Relaxed structures from a DFT study of S substituting for Si at the coincidence interface of Si-terminated CoSi2(111) with bcc Ta(110)

They can include metastable forms and reference structures, such as a clean host or a free molecule. Learned potentials proposed many of the starting structures, and made any amorphous part.

A periodic cell (Co40SSi79Ta64), relaxed in r2SCAN with the first 46 atoms held:
184
Lattice="-7.5171 6.51 0 -11.2757 -6.51 0 -0.9638 0.3663 21.6601" pbc="T T T"
Co -14.222 -3.535 0.444
Co -8.584 -0.28 0.444
Si -12.315 -4.67 0.644
Si -6.677 -1.415 0.644
Si -8.768 -4.629 0.677
Si -3.13 -1.374 0.677
Si -12.531 1.862 0.696
Si -6.893 5.117 0.696
Si -10.67 -1.389 0.8
Si -14.338 -1.29 0.833
Si -5.032 1.866 0.8
Si -8.7 1.965 0.833
Ta -9.664 -2.753 18.799
Ta -4.026 0.502 18.799
Ta -12.078 1.443 18.819
Ta -6.44 4.698 18.819
Ta -12.563 -4.245 18.931
Ta -6.924 -0.99 18.931
Ta -17.401 0.978 18.903
Ta -14.606 2.638 18.903
Ta -11.763 4.233 18.903
Ta -8.968 5.893 18.903
Ta -15.198 -3.142 18.991
Ta -12.2 -1.425 18.959
Ta -14.822 -0.315 18.952
Ta -9.559 0.113 18.991
Ta -6.562 1.83 18.959
Ta -9.183 2.94 18.952
Si -11.538 -5.493 20.914
Si -13.61 -2.161 20.919
Si -5.9 -2.238 20.914
Si -7.972 1.094 20.919
Si -15.421 1.192 20.938
Si -9.783 4.447 20.938
Si -9.727 -1.806 21.067
Si -11.273 0.977 21.098
Si -4.089 1.449 21.067
Si -5.635 4.232 21.098
Co -11.519 -3.186 21.329
Co -5.881 0.069 21.329
Co -7.893 -3.146 21.434
Co -13.409 0.112 21.387
Co -2.255 0.109 21.434
Co -7.771 3.367 21.387
Co -17.198 -0.037 21.517
Co -11.56 3.218 21.517
Si -10.675 -3.489 2.183
Si -6.952 -3.492 2.171
Si -16.328 -0.258 2.223
Si -12.578 -0.224 2.231
Si -5.036 -0.233 2.183
Si -1.316 -0.239 2.17
Si -10.696 2.999 2.223
Si -6.942 3.027 2.233
Si -14.587 -3.43 2.57
Si -8.957 -0.178 2.569
Co -8.833 -4.577 2.945
Co -12.619 -4.517 2.871
Co -6.981 -1.258 2.866
Co -3.198 -1.319 2.95
Co -12.612 1.94 2.962
Co -6.974 5.192 2.957
Co -10.79 -1.35 3.07
Co -14.463 -1.258 3.119
Co -5.144 1.907 3.066
Co -8.835 1.995 3.112
Si -10.733 -5.656 3.708
Si -5.099 -2.397 3.719
Si -8.83 -2.417 3.757
Si -3.197 0.836 3.767
Si -14.474 0.898 3.828
Si -5.131 4.15 3.847
Si -8.842 4.152 3.822
Si -12.622 -2.388 3.905
Si -10.775 0.894 3.857
Si -6.984 0.873 3.881
Si -12.615 -4.568 5.22
Si -6.972 -1.299 5.219
Si -8.821 -4.581 5.254
Si -3.197 -1.328 5.267
Si -12.633 1.936 5.297
Si -5.122 1.973 5.349
Si -6.993 5.177 5.281
Si -14.487 -1.283 5.402
Si -10.774 -1.284 5.352
Si -8.873 1.97 5.393
Co -10.762 -5.685 5.993
Co -5.126 -2.415 6.009
Co -8.809 -2.349 6.039
Co -3.178 0.896 6.06
Co -8.859 4.133 6.149
Co -5.113 4.147 6.147
Co -6.989 0.841 6.211
Co -14.495 0.89 6.16
Co -10.765 0.878 6.165
Co -12.622 -2.44 6.258
Si -10.642 -3.517 6.552
Si -5.037 -0.258 6.611
Si -14.565 -3.471 6.932
Si -7.006 -3.451 6.893
Si -16.412 -0.16 6.88
Si -12.643 -0.201 6.949
Si -8.928 -0.216 6.899
Si -1.354 -0.224 6.87
Si -10.78 3.076 6.885
Si -6.991 3.052 6.919
Si -10.873 -5.663 8.285
Si -8.926 -2.306 8.309
Si -5.238 -2.343 8.293
Si -3.174 0.907 8.302
Si -10.823 0.931 8.437
Si -7.328 0.909 8.411
Si -14.567 0.967 8.427
Si -8.903 4.185 8.41
Si -5.164 4.268 8.384
Si -12.925 -2.297 8.482
Co -11.011 -3.423 8.681
Co -5.304 -0.065 8.78
Co -10.852 3.217 9.245
Co -12.664 -0.192 9.342
Co -16.499 -0.025 9.268
Co -6.96 3.019 9.299
Co -14.71 -3.445 9.432
Co -7.127 -3.409 9.375
Co -1.45 -0.222 9.4
Co -9.044 -0.158 9.451
Si -9.269 -4.294 9.682
Si -10.833 -1.534 9.717
Si -3.583 -1.067 9.688
S -5.186 1.796 9.738
Si -12.64 1.994 9.834
Si -6.966 5.193 9.848
Si -12.579 -4.441 9.864
Si -14.651 -1.101 9.869
Si -6.933 -1.146 9.868
Si -8.982 2.154 9.864
Ta -10.979 -3.455 11.791
Ta -13.609 -2.35 11.846
Ta -8.346 -1.922 11.816
Ta -5.329 -0.197 11.777
Ta -18.838 0.215 11.821
Ta -13.234 3.501 11.827
Ta -16.275 -1.082 11.893
Ta -13.447 0.537 11.874
Ta -8.005 0.88 11.867
Ta -2.627 1.339 11.878
Ta -10.655 2.205 11.87
Ta -5.221 2.633 11.908
Ta -7.804 3.768 11.89
Ta -10.878 -0.581 11.982
Ta -15.965 1.737 11.951
Ta -10.328 4.992 11.972
Ta -12.481 -4.314 14.203
Ta -15.058 -3.096 14.247
Ta -9.674 -2.685 14.215
Ta -12.274 -1.474 14.24
Ta -6.853 -1.058 14.187
Ta -14.849 -0.257 14.246
Ta -4.033 0.568 14.219
Ta -17.428 0.961 14.213
Ta -12.031 1.376 14.239
Ta -6.629 1.78 14.229
Ta -14.6 2.618 14.228
Ta -9.213 2.996 14.247
Ta -11.798 4.224 14.22
Ta -6.388 4.619 14.237
Ta -8.949 5.87 14.235
Ta -9.428 0.162 14.259
Ta -11.109 -3.503 16.526
Ta -8.26 -1.867 16.542
Ta -5.471 -0.247 16.524
Ta -18.831 0.169 16.539
Ta -13.45 0.554 16.549
Ta -2.62 1.388 16.544
Ta -16.018 1.795 16.536
Ta -13.198 3.426 16.531
Ta -7.809 3.806 16.547
Ta -10.38 5.051 16.542
Ta -13.678 -2.283 16.589
Ta -16.246 -1.056 16.559
Ta -10.858 -0.655 16.566
Ta -8.039 0.973 16.587
Ta -10.612 2.203 16.564
Ta -5.217 2.598 16.562

A periodic cell (Co40SSi79Ta64), relaxed in r2SCAN with the first 46 atoms held:
184
Lattice="-7.5171 6.51 0 -11.2757 -6.51 0 -0.9638 0.3663 21.6601" pbc="T T T"
Co -14.222 -3.535 0.444
Co -8.584 -0.28 0.444
Si -12.315 -4.67 0.644
Si -6.677 -1.415 0.644
Si -8.768 -4.629 0.677
Si -3.13 -1.374 0.677
Si -12.531 1.862 0.696
Si -6.893 5.117 0.696
Si -10.67 -1.389 0.8
Si -14.338 -1.29 0.833
Si -5.032 1.866 0.8
Si -8.7 1.965 0.833
Ta -9.664 -2.753 18.799
Ta -4.026 0.502 18.799
Ta -12.078 1.443 18.819
Ta -6.44 4.698 18.819
Ta -12.563 -4.245 18.931
Ta -6.924 -0.99 18.931
Ta -17.401 0.978 18.903
Ta -14.606 2.638 18.903
Ta -11.763 4.233 18.903
Ta -8.968 5.893 18.903
Ta -15.198 -3.142 18.991
Ta -12.2 -1.425 18.959
Ta -14.822 -0.315 18.952
Ta -9.559 0.113 18.991
Ta -6.562 1.83 18.959
Ta -9.183 2.94 18.952
Si -11.538 -5.493 20.914
Si -13.61 -2.161 20.919
Si -5.9 -2.238 20.914
Si -7.972 1.094 20.919
Si -15.421 1.192 20.938
Si -9.783 4.447 20.938
Si -9.727 -1.806 21.067
Si -11.273 0.977 21.098
Si -4.089 1.449 21.067
Si -5.635 4.232 21.098
Co -11.519 -3.186 21.329
Co -5.881 0.069 21.329
Co -7.893 -3.146 21.434
Co -13.409 0.112 21.387
Co -2.255 0.109 21.434
Co -7.771 3.367 21.387
Co -17.198 -0.037 21.517
Co -11.56 3.218 21.517
Si -10.676 -3.492 2.187
Si -6.954 -3.498 2.17
Si -16.326 -0.262 2.224
Si -12.577 -0.224 2.232
Si -5.039 -0.232 2.185
Si -1.317 -0.24 2.174
Si -10.707 3.007 2.22
Si -6.941 3.029 2.235
Si -14.579 -3.427 2.571
Si -8.956 -0.177 2.567
Co -8.835 -4.583 2.947
Co -12.619 -4.523 2.879
Co -6.983 -1.268 2.858
Co -3.204 -1.316 2.957
Co -12.613 1.942 2.968
Co -6.97 5.193 2.958
Co -10.788 -1.352 3.068
Co -14.458 -1.259 3.12
Co -5.133 1.91 3.06
Co -8.848 2.006 3.091
Si -10.736 -5.66 3.717
Si -5.105 -2.393 3.727
Si -8.83 -2.421 3.756
Si -3.202 0.836 3.783
Si -14.475 0.894 3.829
Si -6.985 0.871 3.829
Si -8.847 4.157 3.815
Si -12.615 -2.392 3.907
Si -10.771 0.892 3.854
Si -5.127 4.147 3.852
Si -12.626 -4.576 5.235
Si -6.976 -1.286 5.215
Si -8.826 -4.6 5.254
Si -3.223 -1.312 5.285
Si -12.632 1.932 5.3
Si -5.13 1.963 5.348
Si -6.985 5.175 5.284
Si -14.486 -1.293 5.403
Si -10.756 -1.284 5.356
Si -8.89 1.978 5.37
Co -10.77 -5.692 6.006
Co -8.803 -2.36 6.035
Co -5.139 -2.413 6.029
Co -7.03 0.861 6.104
Co -3.201 0.897 6.09
Co -8.858 4.141 6.131
Co -14.494 0.872 6.16
Co -10.759 0.875 6.163
Co -5.112 4.137 6.156
Co -12.61 -2.441 6.251
Si -10.636 -3.519 6.551
Si -5.11 -0.222 6.682
Si -14.551 -3.453 6.932
Si -7.026 -3.482 6.875
Si -16.413 -0.187 6.893
Si -12.628 -0.205 6.948
Si -8.883 -0.208 6.911
Si -1.374 -0.223 6.883
Si -6.981 3.021 6.903
Si -10.768 3.069 6.864
Si -10.868 -5.683 8.293
Si -5.285 -2.495 8.291
Si -8.89 -2.336 8.304
Si -3.222 0.989 8.338
Si -7.061 0.847 8.359
Si -14.548 0.935 8.425
Si -10.763 0.911 8.431
Si -8.8 4.12 8.365
Si -5.145 4.171 8.423
Si -12.88 -2.285 8.48
Co -10.985 -3.432 8.683
Co -5.122 -0.306 8.885
Co -10.795 3.206 9.204
Co -12.613 -0.181 9.343
Co -16.491 -0.06 9.266
Co -6.943 2.989 9.304
Co -7.127 -3.48 9.418
Co -8.929 -0.183 9.387
Co -1.468 -0.243 9.37
Co -14.643 -3.402 9.461
Si -9.268 -4.327 9.689
Si -10.767 -1.522 9.697
S -3.406 -1.178 9.686
Si -5.13 1.684 9.739
Si -8.952 2.1 9.832
Si -6.963 5.177 9.844
Si -12.554 -4.456 9.862
Si -6.885 -1.2 9.881
Si -14.615 -1.09 9.864
Si -12.581 1.997 9.854
Ta -10.971 -3.445 11.787
Ta -8.347 -1.918 11.814
Ta -5.32 -0.202 11.807
Ta -18.841 0.222 11.815
Ta -7.948 0.893 11.845
Ta -13.599 -2.327 11.857
Ta -16.271 -1.079 11.875
Ta -13.432 0.547 11.873
Ta -2.652 1.394 11.876
Ta -10.638 2.22 11.881
Ta -13.269 3.468 11.867
Ta -7.809 3.772 11.877
Ta -10.327 5.016 11.909
Ta -10.856 -0.561 11.961
Ta -15.971 1.72 11.964
Ta -5.215 2.653 11.992
Ta -12.477 -4.305 14.202
Ta -9.674 -2.678 14.215
Ta -12.263 -1.459 14.238
Ta -6.855 -1.058 14.199
Ta -14.846 -0.253 14.249
Ta -9.419 0.17 14.248
Ta -4.021 0.571 14.228
Ta -17.432 0.965 14.217
Ta -12.023 1.382 14.24
Ta -6.626 1.778 14.24
Ta -14.604 2.616 14.243
Ta -9.209 3.002 14.238
Ta -11.792 4.227 14.223
Ta -6.387 4.622 14.236
Ta -8.945 5.87 14.228
Ta -15.048 -3.091 14.264
Ta -11.108 -3.499 16.526
Ta -8.26 -1.867 16.543
Ta -5.466 -0.25 16.528
Ta -18.829 0.168 16.532
Ta -2.616 1.391 16.546
Ta -16.018 1.796 16.539
Ta -13.195 3.426 16.538
Ta -7.809 3.809 16.545
Ta -10.378 5.055 16.538
Ta -13.676 -2.276 16.592
Ta -16.247 -1.055 16.562
Ta -10.855 -0.649 16.563
Ta -13.448 0.557 16.552
Ta -8.033 0.968 16.59
Ta -10.607 2.208 16.559
Ta -5.219 2.6 16.57

A periodic cell (Co40SSi79Ta64), relaxed in r2SCAN with the first 46 atoms held:
184
Lattice="-7.5171 6.51 0 -11.2757 -6.51 0 -0.9638 0.3663 21.6601" pbc="T T T"
Co -14.222 -3.535 0.444
Co -8.584 -0.28 0.444
Si -12.315 -4.67 0.644
Si -6.677 -1.415 0.644
Si -8.768 -4.629 0.677
Si -3.13 -1.374 0.677
Si -12.531 1.862 0.696
Si -6.893 5.117 0.696
Si -10.67 -1.389 0.8
Si -14.338 -1.29 0.833
Si -5.032 1.866 0.8
Si -8.7 1.965 0.833
Ta -9.664 -2.753 18.799
Ta -4.026 0.502 18.799
Ta -12.078 1.443 18.819
Ta -6.44 4.698 18.819
Ta -12.563 -4.245 18.931
Ta -6.924 -0.99 18.931
Ta -17.401 0.978 18.903
Ta -14.606 2.638 18.903
Ta -11.763 4.233 18.903
Ta -8.968 5.893 18.903
Ta -15.198 -3.142 18.991
Ta -12.2 -1.425 18.959
Ta -14.822 -0.315 18.952
Ta -9.559 0.113 18.991
Ta -6.562 1.83 18.959
Ta -9.183 2.94 18.952
Si -11.538 -5.493 20.914
Si -13.61 -2.161 20.919
Si -5.9 -2.238 20.914
Si -7.972 1.094 20.919
Si -15.421 1.192 20.938
Si -9.783 4.447 20.938
Si -9.727 -1.806 21.067
Si -11.273 0.977 21.098
Si -4.089 1.449 21.067
Si -5.635 4.232 21.098
Co -11.519 -3.186 21.329
Co -5.881 0.069 21.329
Co -7.893 -3.146 21.434
Co -13.409 0.112 21.387
Co -2.255 0.109 21.434
Co -7.771 3.367 21.387
Co -17.198 -0.037 21.517
Co -11.56 3.218 21.517
Si -10.67 -3.495 2.181
Si -6.947 -3.498 2.171
Si -16.326 -0.267 2.223
Si -12.58 -0.237 2.236
Si -5.035 -0.239 2.18
Si -1.313 -0.243 2.167
Si -10.689 2.985 2.226
Si -6.941 3.022 2.232
Si -14.6 -3.443 2.571
Si -8.951 -0.195 2.572
Co -8.827 -4.586 2.941
Co -12.619 -4.519 2.862
Co -6.971 -1.266 2.875
Co -3.194 -1.329 2.941
Co -12.61 1.927 2.96
Co -6.97 5.187 2.957
Co -10.788 -1.36 3.071
Co -14.472 -1.277 3.128
Co -5.157 1.897 3.072
Co -8.824 1.975 3.121
Si -10.732 -5.662 3.7
Si -5.089 -2.415 3.717
Si -8.824 -2.429 3.755
Si -3.195 0.831 3.75
Si -14.473 0.882 3.826
Si -8.835 4.138 3.806
Si -12.623 -2.394 3.905
Si -10.768 0.881 3.86
Si -6.983 0.856 3.927
Si -5.138 4.136 3.874
Si -12.61 -4.574 5.203
Si -8.814 -4.608 5.25
Si -6.962 -1.331 5.224
Si -3.188 -1.343 5.242
Si -12.631 1.901 5.293
Si -7.002 5.169 5.283
Si -14.51 -1.315 5.418
Si -10.756 -1.294 5.356
Si -8.85 1.935 5.413
Si -5.139 1.967 5.359
Co -10.756 -5.693 5.985
Co -5.106 -2.458 6.013
Co -8.792 -2.374 6.033
Co -3.178 0.912 6.029
Co -8.866 4.125 6.121
Co -14.496 0.857 6.159
Co -10.755 0.861 6.166
Co -5.159 4.114 6.2
Co -12.616 -2.457 6.254
Co -6.969 0.793 6.292
Si -10.629 -3.524 6.529
Si -4.993 -0.278 6.532
Si -1.382 -0.195 6.841
Si -14.577 -3.467 6.93
Si -7.002 -3.49 6.889
Si -16.421 -0.198 6.902
Si -10.76 3.04 6.915
Si -12.628 -0.214 6.955
Si -8.922 -0.242 6.956
Si -7.045 3.02 6.985
Si -10.891 -5.684 8.271
Si -8.919 -2.361 8.301
Si -5.239 -2.421 8.294
Si -3.313 0.962 8.299
Si -8.96 4.279 8.328
Si -14.582 0.924 8.422
Si -12.939 -2.306 8.469
Si -10.772 0.893 8.465
Si -7.37 0.961 8.543
Si -5.244 4.163 8.477
Co -11.029 -3.451 8.645
Co -5.397 -0.15 8.64
Co -12.677 -0.21 9.334
Co -16.527 -0.055 9.277
Co -1.526 -0.15 9.346
Co -10.846 3.241 9.287
Co -7.13 -3.487 9.403
Co -9.043 -0.305 9.404
Co -7.139 3.068 9.389
Co -14.716 -3.414 9.451
Si -9.303 -4.325 9.682
Si -10.858 -1.57 9.678
Si -3.675 -1.002 9.673
Si -5.268 1.732 9.71
Si -6.929 -1.201 9.837
Si -12.609 1.962 9.832
Si -12.603 -4.415 9.854
Si -14.665 -1.111 9.857
Si -7.048 5.257 9.856
S -9.053 2.924 10.434
Ta -7.998 0.947 11.656
Ta -10.992 -3.435 11.784
Ta -13.617 -2.353 11.834
Ta -8.341 -1.883 11.807
Ta -5.366 -0.197 11.779
Ta -18.869 0.279 11.825
Ta -2.706 1.313 11.814
Ta -13.25 3.494 11.806
Ta -16.275 -1.037 11.891
Ta -10.871 -0.58 11.924
Ta -13.477 0.531 11.857
Ta -10.73 2.147 11.93
Ta -10.298 4.969 11.901
Ta -15.987 1.76 11.959
Ta -5.179 2.666 11.979
Ta -7.663 3.931 12.074
Ta -12.493 -4.299 14.195
Ta -9.679 -2.663 14.21
Ta -12.27 -1.465 14.222
Ta -6.862 -1.042 14.158
Ta -14.846 -0.24 14.243
Ta -9.425 0.182 14.21
Ta -4.049 0.573 14.203
Ta -17.436 0.999 14.231
Ta -12.054 1.372 14.249
Ta -6.652 1.783 14.195
Ta -14.608 2.641 14.223
Ta -11.807 4.233 14.195
Ta -8.969 5.879 14.237
Ta -15.048 -3.095 14.259
Ta -9.231 3.011 14.292
Ta -6.348 4.665 14.319
Ta -11.111 -3.49 16.528
Ta -8.26 -1.849 16.532
Ta -5.481 -0.242 16.511
Ta -18.839 0.183 16.541
Ta -2.626 1.389 16.539
Ta -16.018 1.817 16.539
Ta -13.2 3.433 16.528
Ta -10.394 5.057 16.536
Ta -13.675 -2.285 16.585
Ta -16.24 -1.04 16.578
Ta -10.855 -0.65 16.556
Ta -13.452 0.555 16.55
Ta -8.043 0.983 16.575
Ta -10.622 2.203 16.567
Ta -5.226 2.596 16.563
Ta -7.818 3.815 16.569

A periodic cell (Co40SSi79Ta64), relaxed in r2SCAN with the first 46 atoms held:
184
Lattice="-7.5171 6.51 0 -11.2757 -6.51 0 -0.9638 0.3663 21.6601" pbc="T T T"
Co -14.222 -3.535 0.444
Co -8.584 -0.28 0.444
Si -12.315 -4.67 0.644
Si -6.677 -1.415 0.644
Si -8.768 -4.629 0.677
Si -3.13 -1.374 0.677
Si -12.531 1.862 0.696
Si -6.893 5.117 0.696
Si -10.67 -1.389 0.8
Si -14.338 -1.29 0.833
Si -5.032 1.866 0.8
Si -8.7 1.965 0.833
Ta -9.664 -2.753 18.799
Ta -4.026 0.502 18.799
Ta -12.078 1.443 18.819
Ta -6.44 4.698 18.819
Ta -12.563 -4.245 18.931
Ta -6.924 -0.99 18.931
Ta -17.401 0.978 18.903
Ta -14.606 2.638 18.903
Ta -11.763 4.233 18.903
Ta -8.968 5.893 18.903
Ta -15.198 -3.142 18.991
Ta -12.2 -1.425 18.959
Ta -14.822 -0.315 18.952
Ta -9.559 0.113 18.991
Ta -6.562 1.83 18.959
Ta -9.183 2.94 18.952
Si -11.538 -5.493 20.914
Si -13.61 -2.161 20.919
Si -5.9 -2.238 20.914
Si -7.972 1.094 20.919
Si -15.421 1.192 20.938
Si -9.783 4.447 20.938
Si -9.727 -1.806 21.067
Si -11.273 0.977 21.098
Si -4.089 1.449 21.067
Si -5.635 4.232 21.098
Co -11.519 -3.186 21.329
Co -5.881 0.069 21.329
Co -7.893 -3.146 21.434
Co -13.409 0.112 21.387
Co -2.255 0.109 21.434
Co -7.771 3.367 21.387
Co -17.198 -0.037 21.517
Co -11.56 3.218 21.517
Si -10.671 -3.486 2.181
Si -6.947 -3.491 2.17
Si -16.325 -0.257 2.221
Si -12.576 -0.228 2.231
Si -5.035 -0.236 2.179
Si -1.317 -0.24 2.167
Si -10.692 2.992 2.225
Si -6.939 3.021 2.229
Si -14.592 -3.432 2.568
Si -8.953 -0.181 2.57
Co -8.827 -4.571 2.942
Co -12.622 -4.512 2.86
Co -6.977 -1.257 2.872
Co -3.197 -1.323 2.944
Co -6.971 5.188 2.946
Co -12.611 1.934 2.966
Co -14.463 -1.26 3.117
Co -10.784 -1.35 3.07
Co -5.146 1.899 3.067
Co -8.827 1.986 3.119
Si -10.733 -5.657 3.677
Si -5.098 -2.402 3.713
Si -8.827 -2.415 3.767
Si -3.19 0.834 3.764
Si -14.477 0.892 3.833
Si -8.837 4.148 3.806
Si -5.13 4.144 3.84
Si -12.617 -2.384 3.896
Si -10.77 0.89 3.863
Si -6.979 0.871 3.911
Si -12.605 -4.562 5.204
Si -8.814 -4.576 5.248
Si -6.972 -1.297 5.226
Si -3.191 -1.338 5.249
Si -12.643 1.915 5.301
Si -5.107 1.96 5.347
Si -6.986 5.167 5.271
Si -14.485 -1.292 5.399
Si -10.755 -1.276 5.356
Si -8.857 1.952 5.403
Co -10.749 -5.688 5.941
Co -5.13 -2.431 5.999
Co -8.801 -2.341 6.057
Co -3.15 0.893 6.057
Co -8.861 4.126 6.124
Co -5.102 4.119 6.134
Co -12.602 -2.427 6.243
Co -14.516 0.873 6.176
Co -10.758 0.877 6.174
Co -6.966 0.84 6.272
Si -10.64 -3.529 6.535
Si -4.998 -0.266 6.564
Si -14.529 -3.474 6.91
Si -7.014 -3.47 6.895
Si -16.435 -0.203 6.877
Si -8.907 -0.196 6.947
Si -1.344 -0.222 6.864
Si -10.79 3.068 6.878
Si -6.997 3.08 6.941
Si -12.644 -0.196 6.95
Si -10.871 -5.59 8.19
Si -5.257 -2.394 8.29
Si -8.906 -2.292 8.331
Si -3.254 0.943 8.327
Si -14.623 0.94 8.444
Si -10.825 0.932 8.448
Si -5.111 4.138 8.366
Si -8.992 4.187 8.351
Si -12.902 -2.277 8.467
Si -7.252 1.024 8.495
Co -10.98 -3.386 8.667
Co -5.351 -0.142 8.698
Co -12.685 -0.185 9.345
Co -16.592 -0.123 9.255
Co -10.877 3.215 9.252
Co -7.001 3.175 9.35
Co -7.153 -3.45 9.398
Co -14.64 -3.421 9.439
Co -1.428 -0.222 9.373
Co -9.016 -0.103 9.462
Si -9.279 -4.332 9.674
Si -10.818 -1.496 9.712
Si -3.619 -1.05 9.69
Si -5.182 1.756 9.725
Si -12.547 -4.433 9.841
Si -12.651 1.987 9.838
Si -6.938 -1.167 9.858
Si -14.673 -1.106 9.862
Si -8.99 2.208 9.878
S -7.025 5.253 10.016
Ta -10.987 -3.449 11.785
Ta -13.618 -2.331 11.846
Ta -8.348 -1.902 11.823
Ta -5.339 -0.188 11.784
Ta -2.685 1.351 11.816
Ta -13.234 3.499 11.824
Ta -16.266 -1.052 11.905
Ta -18.898 0.244 11.858
Ta -13.462 0.547 11.877
Ta -7.983 0.905 11.86
Ta -10.653 2.197 11.875
Ta -7.8 3.759 11.908
Ta -10.889 -0.571 11.984
Ta -15.987 1.745 11.956
Ta -5.21 2.669 12.001
Ta -10.337 4.979 11.965
Ta -12.494 -4.311 14.19
Ta -9.682 -2.678 14.214
Ta -12.278 -1.469 14.241
Ta -6.859 -1.052 14.193
Ta -14.854 -0.248 14.25
Ta -4.037 0.574 14.214
Ta -17.44 0.976 14.226
Ta -12.036 1.38 14.241
Ta -6.637 1.783 14.245
Ta -14.605 2.626 14.227
Ta -11.805 4.227 14.218
Ta -8.966 5.87 14.238
Ta -15.056 -3.086 14.262
Ta -9.43 0.165 14.26
Ta -9.219 2.997 14.257
Ta -6.393 4.63 14.251
Ta -11.112 -3.5 16.526
Ta -8.263 -1.865 16.543
Ta -5.474 -0.246 16.527
Ta -18.838 0.171 16.536
Ta -2.623 1.391 16.544
Ta -16.024 1.801 16.537
Ta -13.201 3.428 16.533
Ta -10.384 5.056 16.538
Ta -13.678 -2.281 16.591
Ta -16.251 -1.049 16.566
Ta -10.862 -0.653 16.567
Ta -13.453 0.557 16.551
Ta -8.043 0.973 16.591
Ta -10.616 2.205 16.564
Ta -5.221 2.601 16.57
Ta -7.814 3.808 16.556
